Relaxed structures from a DFT study of O on N's site in YAl3N4 (Cm)

They can include metastable forms and reference structures, such as a clean host or a free molecule. Learned potentials proposed many of the starting structures, and made any amorphous part.

A periodic cell (Al27N35OY9, charge -1), relaxed in r2SCAN:
72
Lattice="0 -9.8123 0 9.1326 0 5.0285 -8.6343 -4.9061 5.0669" pbc="T T T"
Y 0.127 -9.812 0.093
N 0.052 -8.089 1.343
N 0.052 -1.722 1.344
N 0.109 -4.908 1.365
N 2.445 -9.81 1.501
Al 1.724 -8.124 2.118
Al 1.812 -4.906 2.104
Al 1.725 -1.686 2.118
Al -1.404 -8.154 2.456
Al -1.356 -4.907 2.508
Al -1.405 -1.659 2.456
N 4.732 -8.244 3.302
N 4.736 -1.565 3.296
N -1.204 -9.813 3.404
N 4.679 -4.906 3.431
N -1.299 -6.559 3.497
N -1.297 -3.255 3.495
N -4.663 -13.031 3.921
N -4.666 -6.591 3.92
N -4.606 -9.81 3.959
N 1.26 -8.156 3.98
N 1.219 -4.906 3.975
N 1.263 -1.654 3.979
Al 6.355 -8.226 4.368
Al 6.357 -1.588 4.363
Al -5.507 -11.423 4.486
Al 0.396 -9.813 4.459
Al -5.508 -8.2 4.487
Al 0.341 -6.544 4.534
Al 6.299 -4.907 4.455
Al 0.343 -3.269 4.533
Al -5.417 -4.906 4.584
Y -2.671 -9.813 5.03
Y 3.249 -8.178 4.973
Y 3.159 -4.908 5.045
Y 3.254 -1.637 4.972
Y -2.805 -6.439 5.175
Y -2.805 -3.375 5.171
O -1.676 -4.906 6.032
N 3.345 -9.814 6.337
N 3.412 -6.567 6.337
N 3.411 -3.25 6.337
N -2.545 -11.451 6.386
N -2.545 -8.178 6.385
N 6.012 -8.198 6.446
N 6.008 -1.615 6.447
N -5.84 -11.443 6.544
N 0.109 -9.813 6.507
N -5.841 -8.18 6.546
N 6.04 -4.906 6.497
N 0.291 -12.993 6.576
N 0.29 -6.633 6.577
Al -0.826 -11.451 7.123
Al 5.05 -9.812 7.098
Al -0.826 -8.176 7.124
Al 5.09 -6.556 7.115
Al 5.089 -3.256 7.115
Al -0.435 -4.907 7.2
Al -4.334 -4.903 7.264
Al -4.043 -11.445 7.488
Al 1.887 -9.813 7.476
Al -4.043 -8.179 7.488
Al 2.006 -6.589 7.536
Al 2.006 -3.224 7.535
N 2.033 -11.407 8.508
N 2.031 -8.219 8.509
N 2.042 -4.907 8.478
N -1.453 -11.444 8.981
N -1.453 -8.182 8.982
N -1.291 -4.907 8.958
Y 0.472 -11.418 10.061
Y 0.472 -8.208 10.064

A periodic cell (Al27N35OY9, charge -1), relaxed in r2SCAN:
72
Lattice="0 -9.8123 0 9.1326 0 5.0285 -8.6343 -4.9061 5.0669" pbc="T T T"
Y 0.136 -9.81 0.124
N 0.037 -8.076 1.365
N 0.092 -4.903 1.375
N 0.041 -1.724 1.367
N 2.428 -9.804 1.526
Al 1.711 -8.115 2.137
Al 1.796 -4.902 2.115
Al 1.716 -1.682 2.138
Al -1.418 -8.145 2.476
Al -1.371 -4.902 2.52
Al -1.417 -1.657 2.474
N 4.724 -8.243 3.31
N 4.73 -1.556 3.305
N -1.214 -9.808 3.42
N 4.664 -4.9 3.443
N -1.31 -6.545 3.522
N -1.308 -3.258 3.519
N -4.672 -13.019 3.933
N -4.675 -6.59 3.931
N 1.258 -11.461 3.999
N -4.625 -9.802 3.971
N 1.25 -8.149 3.999
N 1.208 -4.899 3.986
Al 6.345 -8.221 4.386
Al 6.35 -1.579 4.382
Al -5.523 -11.418 4.497
Al 0.386 -9.808 4.478
Al -5.525 -8.192 4.498
Al 0.336 -6.541 4.545
Al 6.283 -4.9 4.466
Al 0.338 -3.259 4.543
Al -5.408 -4.902 4.607
Y -2.689 -9.809 5.041
Y 3.243 -8.173 4.984
Y 9.092 -3.292 5.008
Y 3.251 -1.625 4.985
Y 3.148 -4.905 5.058
Y -2.817 -6.427 5.193
Y -2.817 -3.377 5.19
O -1.793 -4.9 6.191
N 3.392 -3.243 6.349
N -2.562 -11.445 6.394
N 3.333 -9.805 6.35
N -2.561 -8.171 6.392
N 3.393 -6.562 6.351
N 0.094 -9.805 6.521
N 5.999 -8.19 6.466
N 6.025 -4.899 6.511
N 5.995 -1.613 6.468
N 0.261 -12.998 6.581
N -5.855 -11.438 6.558
N -5.855 -8.175 6.56
N 0.263 -6.615 6.583
Al -0.845 -11.446 7.133
Al 5.037 -9.806 7.114
Al -0.845 -8.168 7.135
Al 5.073 -6.549 7.129
Al 5.07 -3.249 7.13
Al -0.453 -4.9 7.243
Al -4.341 -4.898 7.268
Al 1.985 -13.034 7.546
Al -4.056 -11.441 7.501
Al 1.874 -9.807 7.486
Al -4.055 -8.172 7.5
Al 1.986 -6.579 7.548
N 2.015 -11.404 8.516
N 2.013 -8.211 8.517
N 2.029 -4.9 8.49
N -1.467 -11.438 8.993
N -1.467 -8.175 8.994
N -1.29 -4.899 9.011
Y 0.459 -11.414 10.072

A periodic cell (Al54N71OY18, charge +1), relaxed in r2SCAN:
144
Lattice="-6.4205 -3.2708 -10.0826 -5.9223 -11.4476 0.0128 -11.8446 6.5415 0.0256" pbc="T T T"
Y -18.25 -9.774 -10.022
Y -18.252 -6.577 -10.023
N -12.183 -13.088 -8.726
N -12.198 -9.812 -8.73
N -12.2 -6.54 -8.728
N -18.118 -4.933 -8.727
N -12.194 -3.266 -8.724
N -18.116 -1.639 -8.712
N -12.194 0.027 -8.742
N -18.104 1.639 -8.713
N -15.475 -9.797 -8.602
N -21.318 -8.176 -8.589
O -18.084 -8.175 -8.583
N -9.525 -8.175 -8.618
N -15.476 -6.554 -8.6
N -21.365 -4.903 -8.589
N -9.523 -4.905 -8.62
N -15.452 -3.275 -8.602
N -9.526 -1.631 -8.619
N -15.442 -0.002 -8.602
Al -10.491 -9.806 -7.99
Al -22.327 -6.533 -7.961
Al -10.489 -6.54 -7.992
Al -16.41 -4.899 -7.969
Al -10.486 -3.271 -7.989
Al -16.412 -1.638 -7.971
Al -10.485 -0.006 -7.985
Al -16.404 1.629 -7.973
Al -16.321 -8.176 -7.902
Al -13.671 -9.816 -7.615
Al -13.672 -6.539 -7.614
Al -19.605 -4.902 -7.609
Al -7.751 -4.907 -7.632
Al -13.679 -3.272 -7.619
Al -19.601 -1.635 -7.606
Al -7.751 -1.638 -7.632
Al -13.681 -0.006 -7.624
Al -19.634 -8.178 -7.539
N -13.554 -11.45 -6.637
N -13.57 -8.178 -6.635
N -19.454 -6.548 -6.629
N -7.629 -6.542 -6.645
N -13.558 -4.907 -6.632
N -19.475 -3.277 -6.622
N -7.628 -3.272 -6.648
N -13.551 -1.632 -6.638
N -13.531 1.64 -6.644
N -11.061 -9.807 -6.124
N -16.963 -8.175 -6.098
N -11.06 -6.542 -6.123
N -16.974 -4.902 -6.106
N -11.052 -3.272 -6.12
N -16.974 -1.635 -6.104
N -5.122 -1.634 -6.133
N -11.05 -0.002 -6.123
N -16.964 1.637 -6.106
Al -11.939 -11.447 -5.606
Al -11.945 -8.175 -5.606
Al -17.85 -6.532 -5.576
Al -11.94 -4.905 -5.607
Al -17.862 -3.265 -5.589
Al -6.015 -3.271 -5.619
Al -11.939 -1.639 -5.605
Al -17.859 0.001 -5.591
Al -11.927 1.628 -5.589
Y -9.133 -9.802 -5.035
Y -15.033 -8.175 -4.984
Y -20.962 -6.528 -5.004
Y -9.131 -6.535 -5.035
Y -15.047 -4.898 -5.008
Y -9.123 -3.275 -5.032
Y -15.046 -1.641 -5.017
Y -9.121 -0.014 -5.027
Y -15.037 1.623 -5.016
N -8.985 -11.438 -3.688
N -8.993 -8.168 -3.679
N -14.897 -6.53 -3.651
N -8.996 -4.908 -3.671
N -14.898 -3.269 -3.658
N -8.991 -1.646 -3.674
N -14.905 -0.005 -3.669
N -8.983 1.622 -3.676
N -14.906 3.272 -3.678
N -12.242 -8.177 -3.562
N -6.318 -6.541 -3.574
N -12.234 -4.906 -3.56
N -6.319 -3.273 -3.579
N -12.236 -1.635 -3.563
N -6.317 -0.004 -3.577
N -12.234 1.637 -3.564
N -18.155 -6.537 -3.549
N -18.159 -3.267 -3.547
Al -7.283 -8.171 -2.946
Al -13.187 -6.539 -2.925
Al -19.126 -4.898 -2.92
Al -7.281 -4.907 -2.948
Al -13.19 -3.269 -2.929
Al -7.279 -1.639 -2.946
Al -13.2 -0.002 -2.931
Al -7.275 1.627 -2.943
Al -13.202 3.272 -2.931
Al -10.477 -8.18 -2.575
Al -16.389 -6.539 -2.557
Al -10.481 -4.907 -2.574
Al -16.391 -3.267 -2.562
Al -4.549 -3.274 -2.596
Al -10.476 -1.636 -2.573
Al -16.392 -0.001 -2.563
Al -4.548 -0.004 -2.593
Al -10.465 1.633 -2.57
N -10.351 -9.815 -1.595
N -10.376 -6.543 -1.565
N -16.261 -4.903 -1.568
N -4.422 -4.906 -1.609
N -10.374 -3.272 -1.563
N -16.259 -1.636 -1.574
N -4.425 -1.64 -1.612
N -10.349 -0.002 -1.588
N -10.338 3.273 -1.587
N -7.85 -8.171 -1.075
N -7.853 -4.905 -1.075
N -7.849 -1.641 -1.073
N -13.764 0.003 -1.064
N -1.929 0.004 -1.094
N -7.842 1.631 -1.074
N -13.765 3.274 -1.067
N -13.733 -6.539 -1.043
N -13.734 -3.27 -1.045
Al -8.737 -9.81 -0.568
Al -8.735 -6.54 -0.57
Al -14.651 -4.904 -0.56
Al -2.812 -4.902 -0.579
Al -8.735 -3.271 -0.567
Al -2.814 -1.635 -0.582
Al -8.734 -0.003 -0.561
Al -8.724 3.268 -0.56
Al -14.648 -1.631 -0.548
Y -5.917 -8.18 0.007
Y -5.915 -4.904 0.002
Y -5.913 -1.627 0.005
Y -11.839 -0.002 0.025
Y -0.007 -0.001 -0.007
Y -5.914 1.637 0.009
Y -11.839 3.267 0.024

A periodic cell (Al54N71OY18, charge -1), relaxed in r2SCAN:
144
Lattice="-6.4205 -3.2708 -10.0826 -5.9223 -11.4476 0.0128 -11.8446 6.5415 0.0256" pbc="T T T"
Y -12.301 -8.164 -10.053
Y -12.305 -4.883 -10.068
Y -18.145 -9.708 -9.972
Y -24.024 -8.185 -9.963
Y -18.141 -6.644 -9.962
O -19.482 -8.177 -9.279
N -12.29 -13.014 -8.711
N -12.159 -9.803 -8.711
N -12.156 -6.521 -8.724
N -18.083 -4.958 -8.682
N -12.197 -3.228 -8.737
N -18.125 -1.687 -8.719
N -12.179 0.054 -8.705
N -18.219 1.546 -8.707
N -15.334 -9.884 -8.606
N -9.508 -8.177 -8.61
N -15.329 -6.47 -8.606
N -21.38 -4.919 -8.577
N -9.54 -4.898 -8.598
N -15.437 -3.26 -8.601
N -9.538 -1.64 -8.596
N -15.484 0.004 -8.594
N -21.774 -8.183 -8.378
Al -16.269 -8.176 -8.15
Al -10.464 -9.814 -7.975
Al -10.467 -6.538 -7.973
Al -16.362 -4.901 -7.968
Al -10.499 -3.258 -7.979
Al -16.421 -1.647 -7.975
Al -10.461 0.003 -7.984
Al -10.627 -13.041 -7.907
Al -16.559 1.583 -7.9
Al -13.629 -9.831 -7.596
Al -19.988 -8.177 -7.621
Al -13.621 -6.508 -7.603
Al -19.612 -4.935 -7.624
Al -7.808 -4.927 -7.609
Al -13.67 -3.247 -7.62
Al -19.595 -1.659 -7.596
Al -7.803 -1.623 -7.603
Al -13.707 0.024 -7.646
N -19.496 -6.595 -6.674
N -13.589 1.684 -6.693
N -13.558 -11.441 -6.571
N -13.528 -8.166 -6.631
N -7.66 -6.576 -6.61
N -13.526 -4.873 -6.618
N -19.474 -3.309 -6.614
N -7.639 -3.277 -6.625
N -13.561 -1.604 -6.639
N -16.966 -8.177 -6.256
N -11.043 -9.815 -6.102
N -11.05 -6.532 -6.111
N -16.958 -4.924 -6.111
N -11.05 -3.247 -6.117
N -16.989 -1.654 -6.102
N -5.164 -1.61 -6.052
N -11.063 0.024 -6.136
N -17.03 1.593 -6.035
Al -17.854 -6.571 -5.673
Al -11.949 1.674 -5.7
Al -11.928 -8.176 -5.589
Al -6.047 -6.577 -5.571
Al -11.926 -4.888 -5.585
Al -17.854 -3.301 -5.585
Al -6.033 -3.274 -5.578
Al -11.943 -1.609 -5.614
Al -11.953 -11.432 -5.54
Y -15.074 -8.176 -5.07
Y -9.113 -9.825 -5.016
Y -20.955 -6.525 -5
Y -9.142 -6.549 -4.993
Y -15.029 -4.908 -5.013
Y -9.132 -3.267 -5.008
Y -15.053 -1.636 -5.021
Y -9.159 0.01 -5.013
Y -15.055 1.632 -5.026
N -8.933 -11.455 -3.655
N -8.944 -8.198 -3.673
N -14.853 -6.564 -3.703
N -8.947 -4.902 -3.665
N -14.854 -3.266 -3.685
N -8.955 -1.624 -3.675
N -14.878 0.006 -3.678
N -8.953 1.662 -3.697
N -14.888 3.273 -3.687
N -12.179 -8.195 -3.567
N -18.116 -6.549 -3.573
N -12.189 -4.902 -3.563
N -12.197 -1.608 -3.588
N -12.211 1.657 -3.6
N -6.29 -6.561 -3.548
N -18.107 -3.288 -3.538
N -6.29 -3.268 -3.546
N -6.281 0.01 -3.537
Al -13.17 3.281 -2.953
Al -7.24 -8.201 -2.934
Al -13.148 -6.57 -2.933
Al -19.061 -4.917 -2.895
Al -7.244 -4.91 -2.928
Al -13.146 -3.245 -2.928
Al -7.254 -1.627 -2.933
Al -13.165 0.017 -2.948
Al -7.254 1.646 -2.944
Al -10.426 -8.192 -2.555
Al -16.311 -6.531 -2.553
Al -10.438 -4.904 -2.555
Al -4.511 -3.265 -2.575
Al -10.447 -1.626 -2.569
Al -16.355 -0.006 -2.556
Al -4.504 -0.002 -2.566
Al -10.439 1.656 -2.589
Al -16.309 -3.291 -2.537
N -10.284 -9.829 -1.565
N -10.315 -6.557 -1.592
N -4.397 -4.908 -1.601
N -10.321 -3.251 -1.59
N -16.218 -1.64 -1.581
N -4.37 -1.633 -1.585
N -10.322 0.022 -1.598
N -10.306 3.278 -1.6
N -16.143 -4.913 -1.546
N -7.81 -8.184 -1.079
N -13.668 -6.614 -1.109
N -7.801 -4.906 -1.068
N -13.662 -3.196 -1.104
N -7.812 -1.626 -1.077
N -13.734 0.022 -1.072
N -7.814 1.627 -1.075
N -13.744 3.269 -1.078
N -1.811 -0.008 -1.046
Al -8.697 -6.544 -0.563
Al -8.697 -3.266 -0.562
Al -14.596 -1.644 -0.572
Al -2.747 -1.625 -0.557
Al -8.703 0.009 -0.567
Al -14.625 1.637 -0.552
Al -8.683 3.283 -0.586
Al -8.663 -9.83 -0.54
Al -14.436 -4.908 -0.482
Y -5.886 -8.149 -0.004
Y -11.813 -0.068 0.02
Y -5.884 1.697 0.005
Y -11.816 3.22 -0.001

A periodic cell (Al54N71OY18, atomic moments summing to 0.7 μB), relaxed in r2SCAN:
144
Lattice="-6.4205 -3.2708 -10.0826 -5.9223 -11.4476 0.0128 -11.8446 6.5415 0.0256" pbc="T T T"
Y -12.333 -11.456 -10.068
Y -12.326 -1.568 -10.06
Y -18.256 -0.019 -10.052
Y -18.252 -3.332 -10.042
N -12.179 -13.103 -8.725
N -12.19 -9.809 -8.734
N -12.191 -6.53 -8.735
N -18.113 -4.98 -8.696
N -12.19 -3.231 -8.735
N -18.117 -1.667 -8.716
N -12.191 0.077 -8.71
N -18.104 1.63 -8.712
N -15.455 -9.792 -8.595
N -21.311 -8.18 -8.588
N -9.523 -8.175 -8.614
N -15.457 -6.56 -8.595
N -21.364 -4.906 -8.587
N -9.524 -4.897 -8.62
N -15.453 -3.282 -8.602
N -9.524 -1.62 -8.618
N -15.445 -0.008 -8.6
O -18.083 -8.175 -8.547
Al -10.485 -9.81 -7.991
Al -22.319 -6.54 -7.963
Al -10.485 -6.537 -7.991
Al -16.418 -4.923 -7.966
Al -10.486 -3.255 -7.989
Al -16.413 -1.646 -7.973
Al -10.495 0.021 -7.981
Al -16.399 1.624 -7.974
Al -16.351 -8.176 -7.916
Al -13.666 -9.81 -7.621
Al -13.668 -6.536 -7.623
Al -19.59 -4.923 -7.603
Al -7.753 -4.906 -7.633
Al -13.676 -3.259 -7.628
Al -19.598 -1.644 -7.604
Al -7.751 -1.64 -7.634
Al -13.671 0.015 -7.62
Al -19.609 -8.178 -7.542
N -13.547 -4.899 -6.652
N -13.543 -11.448 -6.644
N -13.555 -8.173 -6.642
N -19.459 -6.554 -6.601
N -7.636 -6.544 -6.644
N -19.468 -3.283 -6.62
N -7.636 -3.273 -6.64
N -13.551 -1.624 -6.639
N -13.54 1.646 -6.615
N -11.052 -9.811 -6.126
N -16.955 -8.176 -6.083
N -11.051 -6.541 -6.125
N -16.963 -4.911 -6.089
N -11.05 -3.262 -6.123
N -16.978 -1.637 -6.104
N -5.124 -1.64 -6.133
N -11.043 0.009 -6.107
N -16.971 1.635 -6.106
Al -11.934 -11.449 -5.61
Al -11.937 -8.176 -5.612
Al -17.847 -6.538 -5.563
Al -6.021 -6.542 -5.619
Al -11.937 -4.901 -5.615
Al -17.857 -3.275 -5.586
Al -6.02 -3.273 -5.617
Al -11.938 -1.627 -5.607
Al -11.929 1.634 -5.578
Y -9.124 -9.817 -5.039
Y -15.02 -8.18 -4.996
Y -9.132 -6.538 -5.017
Y -15.025 -4.901 -5.019
Y -9.133 -3.276 -5.014
Y -15.046 -1.626 -5.023
Y -9.111 0 -5.035
Y -15.05 1.635 -5.007
Y -15.047 4.907 -5.008
N -8.979 -11.447 -3.682
N -8.981 -8.188 -3.689
N -14.905 -6.536 -3.669
N -9.017 -4.908 -3.652
N -14.907 -3.26 -3.678
N -8.982 -1.628 -3.684
N -14.909 0.002 -3.663
N -8.98 1.626 -3.673
N -14.905 3.271 -3.663
N -12.241 -8.188 -3.579
N -6.325 -6.538 -3.576
N -12.253 -4.903 -3.586
N -6.322 -3.276 -3.574
N -12.237 -1.621 -3.574
N -6.311 -0.007 -3.581
N -12.237 1.641 -3.556
N -18.155 -6.539 -3.537
N -18.154 -3.271 -3.543
Al -7.278 -8.18 -2.945
Al -13.193 -6.545 -2.944
Al -19.12 -4.902 -2.917
Al -7.299 -4.908 -2.94
Al -13.197 -3.256 -2.949
Al -7.278 -1.637 -2.944
Al -13.201 0.007 -2.926
Al -7.273 1.624 -2.94
Al -13.198 3.274 -2.923
Al -10.469 -8.209 -2.584
Al -16.381 -6.54 -2.556
Al -16.382 -3.264 -2.562
Al -4.55 -3.274 -2.587
Al -10.47 -1.605 -2.58
Al -16.398 0.005 -2.562
Al -4.545 -0.009 -2.59
Al -10.468 1.638 -2.57
Al -10.512 -4.906 -2.529
N -10.343 -9.836 -1.591
N -10.346 -6.598 -1.593
N -16.241 -4.901 -1.576
N -4.424 -4.904 -1.601
N -10.345 -3.217 -1.592
N -16.27 -1.626 -1.576
N -4.42 -1.641 -1.607
N -10.345 0.018 -1.582
N -10.345 3.271 -1.586
N -7.838 -8.181 -1.074
N -13.764 -6.578 -1.081
N -7.86 -4.908 -1.071
N -13.767 -3.228 -1.085
N -7.836 -1.637 -1.072
N -13.759 0.018 -1.058
N -1.914 0 -1.088
N -7.833 1.621 -1.071
N -13.762 3.276 -1.058
Al -8.729 -9.815 -0.564
Al -8.736 -6.552 -0.568
Al -14.611 -4.903 -0.582
Al -2.807 -4.9 -0.572
Al -8.736 -3.262 -0.566
Al -14.651 -1.614 -0.555
Al -2.807 -1.634 -0.577
Al -8.727 -0.002 -0.56
Al -8.726 3.253 -0.566
Y -11.846 -6.468 -0.036
Y -17.75 -4.917 0.025
Y -5.924 -4.899 0.004
Y -11.848 -3.339 -0.037
Y -5.908 -1.609 0.012

A periodic cell (Al27N35OY9, charge -1), relaxed in r2SCAN:
72
Lattice="0 -9.8123 0 9.1326 0 5.0285 -8.6343 -4.9061 5.0669" pbc="T T T"
Y 0.167 -9.794 0.119
N 0.093 -4.891 1.345
N 0.041 -8.061 1.356
N 0.042 -1.717 1.355
N 2.44 -9.793 1.518
Al 1.722 -8.108 2.119
Al 1.799 -4.889 2.084
Al 1.724 -1.667 2.118
Al -1.42 -8.13 2.456
Al -1.374 -4.889 2.483
Al -1.42 -1.647 2.454
N 4.736 -8.226 3.29
N 4.738 -1.546 3.284
N -1.221 -9.796 3.4
N 4.673 -4.887 3.41
N -1.301 -6.518 3.503
N -1.299 -3.26 3.499
N -4.657 -12.993 3.903
N -4.642 -9.793 3.94
N -4.656 -6.591 3.904
N 1.253 -11.45 3.982
N 1.25 -8.138 3.984
N 1.222 -4.889 3.957
Al 6.352 -8.21 4.381
Al 6.288 -4.887 4.438
Al 6.352 -1.566 4.377
Al -5.527 -11.411 4.463
Al 0.38 -9.795 4.456
Al -5.523 -8.174 4.461
Al 0.347 -6.526 4.512
Al 0.349 -3.251 4.511
Al -5.368 -4.888 4.618
Y -2.708 -9.793 5.006
Y 3.247 -8.164 4.955
Y 3.161 -4.891 5.026
Y 3.253 -1.613 4.954
Y -2.801 -6.408 5.166
Y -2.804 -3.367 5.159
N 3.328 -9.796 6.323
N 3.38 -6.55 6.321
N 3.378 -3.229 6.322
N -2.57 -11.431 6.358
N -2.57 -8.158 6.359
N 5.995 -8.174 6.446
O -2.021 -4.885 6.427
N 5.991 -1.604 6.447
N 0.215 -13.017 6.544
N -5.856 -11.426 6.532
N 0.087 -9.795 6.496
N -5.857 -8.163 6.533
N 0.217 -6.573 6.545
N 6.018 -4.887 6.481
Al -0.859 -11.434 7.109
Al 5.03 -9.794 7.09
Al -0.859 -8.158 7.109
Al 5.062 -6.541 7.105
Al 5.06 -3.234 7.104
Al -4.259 -4.884 7.238
Al -0.514 -4.889 7.248
Al -4.058 -11.431 7.47
Al 1.869 -9.794 7.461
Al -4.059 -8.155 7.47
Al 1.968 -6.55 7.513
Al 1.967 -3.226 7.514
N 2.004 -11.401 8.479
N 2.004 -8.187 8.481
N 2.042 -4.888 8.471
N -1.467 -11.426 8.968
N -1.465 -8.16 8.968
N -1.272 -4.888 9.048
Y 0.459 -11.41 10.049
Y 0.46 -8.184 10.052

A periodic cell (Al27N35OY9, charge +1), relaxed in HSE06:
72
Lattice="0 -9.8123 0 9.1326 0 5.0285 -8.6343 -4.9061 5.0669" pbc="T T T"
Y 0.009 -9.813 0.026
N 0.155 -8.169 1.35
N 0.139 -4.908 1.346
N 0.155 -1.646 1.35
Al 1.86 -8.161 2.09
Al 1.849 -4.906 2.085
Al 1.86 -1.65 2.09
Al -1.342 -4.908 2.448
Al -1.332 -8.178 2.455
Al -1.331 -1.639 2.455
N -1.208 -9.815 3.436
N 4.727 -8.184 3.405
N 4.716 -4.907 3.417
N 4.728 -1.63 3.405
N -1.236 -6.543 3.464
N -1.236 -3.274 3.464
N -4.625 -9.811 3.961
N 1.301 -8.17 3.963
N -4.606 -6.535 3.979
N 1.289 -4.905 3.959
N -4.607 -3.273 3.979
N 1.301 -1.639 3.963
Al 6.328 -4.905 4.448
Al -5.516 -11.444 4.477
Al 0.408 -9.812 4.464
Al -5.515 -8.179 4.477
Al 6.335 -8.168 4.456
Al 0.403 -6.54 4.461
Al -5.527 -4.905 4.464
Al 0.403 -3.271 4.461
Al 6.335 -1.642 4.456
Y -2.7 -9.812 5.038
Y 3.234 -8.172 5.04
Y 3.223 -4.908 5.037
Y 3.234 -1.644 5.039
Y -8.623 -11.447 5.063
Y -8.622 -8.18 5.063
Y -2.7 -6.515 5.074
Y -2.702 -3.3 5.073
N -2.568 -11.47 6.367
N 3.359 -9.814 6.368
N -2.567 -8.155 6.368
N 3.359 -6.539 6.387
N 3.359 -3.277 6.386
N -5.814 -11.444 6.522
N 0.099 -9.812 6.508
N -5.814 -8.18 6.522
N 6.031 -8.175 6.487
N 0.076 -6.527 6.51
N -5.78 -4.906 6.52
O -2.543 -4.906 6.493
N 6.03 -4.906 6.493
N 0.076 -3.285 6.51
N 6.031 -1.637 6.488
Al -0.86 -11.44 7.135
Al 5.064 -9.812 7.118
Al -0.86 -8.184 7.135
Al 5.073 -6.539 7.123
Al 5.072 -3.274 7.123
Al -0.779 -4.906 7.195
Al -4.048 -11.441 7.494
Al 1.885 -9.814 7.49
Al -4.049 -8.185 7.494
Al 1.884 -6.546 7.498
Al 1.883 -3.269 7.498
Al -4.083 -4.907 7.559
N 2.002 -11.451 8.479
N 2.003 -8.177 8.479
N 1.981 -4.908 8.488
N -1.418 -11.445 8.999
N -1.418 -8.176 8.999
N -1.412 -4.905 9.001

A periodic cell (Al27N35OY9, net moment 1 μB), relaxed in HSE06:
72
Lattice="0 -9.8123 0 9.1326 0 5.0285 -8.6343 -4.9061 5.0669" pbc="T T T"
Y 0.006 -6.535 0.021
Y 0.006 -3.279 0.021
N 0.165 -8.19 1.341
N 0.165 -1.625 1.34
N 0.12 -4.907 1.377
Al 1.868 -8.169 2.085
Al 1.84 -4.905 2.096
Al 1.868 -1.641 2.085
Al -1.325 -8.203 2.451
Al -1.375 -4.91 2.506
Al -1.325 -1.616 2.451
N -1.206 -9.816 3.442
N 4.728 -8.187 3.422
N -1.208 -6.599 3.441
N 4.71 -4.908 3.413
N -1.206 -3.222 3.442
N 4.729 -1.629 3.422
N -4.637 -13.043 3.946
N -4.637 -6.578 3.949
N -4.619 -9.81 3.975
N 1.31 -8.178 3.96
N 1.284 -4.904 3.967
N 1.31 -1.63 3.959
Al -5.48 -4.905 4.442
Al 6.321 -4.905 4.448
Al -5.52 -11.43 4.475
Al 0.407 -9.811 4.464
Al -5.52 -8.192 4.477
Al 6.338 -8.173 4.463
Al 0.401 -6.549 4.464
Al 0.401 -3.261 4.465
Al 6.338 -1.637 4.463
Y 3.235 -8.183 5.041
Y -2.712 -6.482 4.99
Y 3.223 -4.908 5.033
Y -2.714 -3.327 4.988
Y 3.235 -1.633 5.041
Y -2.685 -9.812 5.071
Y -8.597 -4.907 5.062
N -2.567 -11.491 6.387
N 3.35 -9.815 6.391
N -2.568 -8.133 6.385
N 3.351 -6.547 6.374
N 3.352 -3.269 6.372
N -5.823 -11.443 6.526
N 0.088 -9.811 6.504
N -5.822 -8.18 6.527
N 6.026 -8.183 6.483
N 0.09 -6.526 6.519
N -5.761 -4.905 6.519
O -2.535 -4.905 6.539
N 6.007 -4.906 6.474
N 0.092 -3.283 6.519
N 6.027 -1.63 6.484
Al -0.874 -11.455 7.14
Al 5.062 -9.813 7.133
Al -0.874 -8.168 7.139
Al 5.063 -6.545 7.112
Al 5.064 -3.268 7.11
Al -0.801 -4.904 7.181
Al -4.038 -11.452 7.493
Al 1.86 -9.815 7.494
Al -4.038 -8.176 7.492
Al 1.887 -6.552 7.5
Al 1.888 -3.266 7.5
Al -4.056 -4.908 7.555
N 1.985 -11.445 8.489
N 1.984 -8.186 8.489
N 2.018 -4.909 8.473
N -1.414 -11.448 9.015
N -1.416 -8.174 9.014
N -1.4 -4.904 9.013

A periodic cell (Al27N35OY9, charge -1), relaxed in HSE06:
72
Lattice="0 -9.8123 0 9.1326 0 5.0285 -8.6343 -4.9061 5.0669" pbc="T T T"
N 0.058 -8.133 1.322
N 0.059 -1.683 1.322
N 0.151 -4.907 1.352
N 2.447 -9.811 1.638
Al 1.719 -8.142 2.136
Al 1.858 -4.905 2.089
Al 1.719 -1.668 2.135
Al 4.231 -9.813 2.423
Al -1.385 -8.175 2.446
Al -1.384 -1.644 2.448
Al -1.328 -4.91 2.472
N -1.216 -9.816 3.441
N 4.723 -8.228 3.362
N 4.711 -4.907 3.417
N 4.723 -1.585 3.365
N -1.232 -6.554 3.452
N -1.232 -3.267 3.453
N -4.549 -13.01 3.927
N -4.545 -6.617 3.929
N -4.604 -9.813 3.958
N 1.26 -8.149 3.998
N 1.3 -4.903 3.963
N 1.259 -1.658 3.996
Al 6.361 -8.217 4.391
Al 6.362 -1.592 4.392
Al -5.469 -11.451 4.472
Al 0.397 -9.81 4.476
Al -5.469 -8.173 4.472
Al 0.387 -6.519 4.504
Al 6.327 -4.904 4.451
Al 0.387 -3.29 4.505
Al -5.32 -4.907 4.575
Y 3.234 -8.17 5.019
Y 3.231 -4.908 5.043
Y 3.229 -1.649 5.018
Y -2.693 -9.811 5.053
Y -8.522 -4.907 5.081
Y -2.616 -3.354 5.149
Y -2.613 -6.453 5.151
O -3.911 -4.905 5.829
N -2.531 -11.458 6.404
N 3.357 -9.816 6.35
N -2.531 -8.164 6.403
N 6.02 -8.2 6.447
N 3.41 -6.552 6.359
N 3.413 -3.266 6.359
N -5.825 -11.456 6.543
N 0.126 -9.811 6.529
N -5.825 -8.166 6.542
N 0.23 -6.597 6.547
N 6.057 -4.907 6.483
N 0.232 -3.211 6.544
N 6.026 -1.613 6.452
Al -0.714 -4.904 7.012
Al -0.813 -11.44 7.144
Al 5.066 -9.814 7.105
Al -0.813 -8.181 7.144
Al 5.107 -6.562 7.127
Al 5.109 -3.252 7.127
Al -4.042 -11.459 7.49
Al 1.912 -9.817 7.501
Al -4.041 -8.168 7.49
Al 1.983 -6.552 7.534
Al 1.985 -3.267 7.534
N 2.044 -11.439 8.503
N 2.044 -8.194 8.501
N 2.131 -4.91 8.519
N -1.326 -4.904 8.929
N -1.42 -11.445 8.999
N -1.42 -8.174 8.999
Y 0.511 -11.428 10.075
Y 0.511 -8.199 10.074
